Relaxed structures: Hg0.4375Zn0.5625Te/Cd0.875Mg0.125Se0.375Te0.625 on CdTe(001)

Each layer is strained to the substrate's lattice, and an alloy is one quasirandom cell.

A superlattice of the two layers (Cd20Hg10Mg4Se11Te37Zn14), relaxed in r2SCAN:
96
Lattice="9.232 0 0 0 9.232 0 0 0 36.1912" pbc="T T T"
Zn 4.641 4.51 0.704
Hg 9.199 4.557 0.682
Zn 4.636 0.117 0.77
Hg 9.225 0.066 0.754
Te 6.815 4.572 2.244
Te 2.419 4.669 2.16
Te 2.418 9.176 2.244
Te 6.834 0.041 2.305
Zn 2.389 6.895 3.634
Zn 6.888 6.899 3.641
Zn 6.888 2.33 3.728
Hg 2.372 2.335 3.789
Te 0.013 6.81 4.977
Te 4.635 6.911 5.135
Te 9.114 2.404 5.181
Te 4.762 2.302 5.324
Zn 4.651 4.657 6.626
Zn 9.193 4.666 6.585
Zn 4.651 9.167 6.627
Hg 9.175 9.151 6.617
Te 2.312 4.623 7.948
Te 2.418 9.228 8.05
Te 6.917 4.745 8.072
Te 6.798 9.116 8.187
Hg 2.398 2.348 9.651
Hg 6.868 2.359 9.654
Hg 2.406 6.891 9.663
Zn 6.862 6.894 9.655
Te 9.126 6.914 11.05
Te 0.013 2.314 11.194
Te 4.749 6.896 11.289
Te 4.627 2.324 11.411
Zn 4.657 9.189 12.744
Hg 9.142 9.177 12.744
Zn 4.648 4.65 12.789
Hg 9.165 4.667 12.768
Te 2.404 4.75 14.223
Te 2.403 9.092 14.161
Te 6.805 4.619 14.369
Te 6.795 9.217 14.351
Hg 2.379 2.277 15.653
Zn 2.378 6.951 15.738
Zn 6.855 2.299 15.767
Zn 6.862 6.918 15.791
Te 9.148 2.291 17.119
Te 0.02 6.941 17.089
Te 4.697 2.283 17.307
Te 4.593 6.949 17.266
Cd 0.062 4.615 18.716
Cd 9.213 0.001 18.783
Mg 4.489 4.614 18.811
Mg 4.615 0 18.915
Se 2.321 0.042 20.167
Se 6.894 0.034 20.205
Se 2.311 4.569 20.198
Te 6.899 4.594 20.248
Cd 2.301 6.934 21.521
Cd 2.298 2.288 21.685
Cd 6.923 7.04 21.678
Cd 6.924 2.205 21.794
Se 0.033 2.267 23.165
Se 4.574 2.268 23.163
Te 0.045 6.961 23.205
Te 4.563 6.958 23.207
Cd 0.004 4.506 24.649
Cd 4.599 4.503 24.65
Cd 0.098 0.108 24.763
Cd 4.512 0.108 24.759
Se 2.306 0.03 26.283
Te 6.921 0.033 26.284
Te 2.302 4.591 26.297
Te 6.918 4.591 26.281
Cd 2.318 2.202 27.837
Cd 2.317 7.036 27.8
Cd 6.907 6.929 27.909
Cd 6.91 2.313 27.959
Te 0.04 2.277 29.505
Te 4.571 2.271 29.531
Te 0.035 6.959 29.506
Te 4.573 6.968 29.532
Mg 4.453 4.605 31.033
Cd 0.131 4.608 31.096
Cd 0.015 0.014 31.192
Mg 4.607 0.021 31.174
Se 2.384 0.046 32.539
Se 6.858 0.065 32.5
Te 6.863 4.562 32.475
Se 2.382 4.573 32.57
Cd 2.418 6.94 33.888
Cd 6.852 7.013 33.881
Cd 6.871 2.234 34.11
Cd 2.382 2.286 34.067
Se 0.022 2.285 35.387
Te 0.012 6.951 35.356
Se 4.615 2.286 35.632
Te 4.643 6.952 35.624
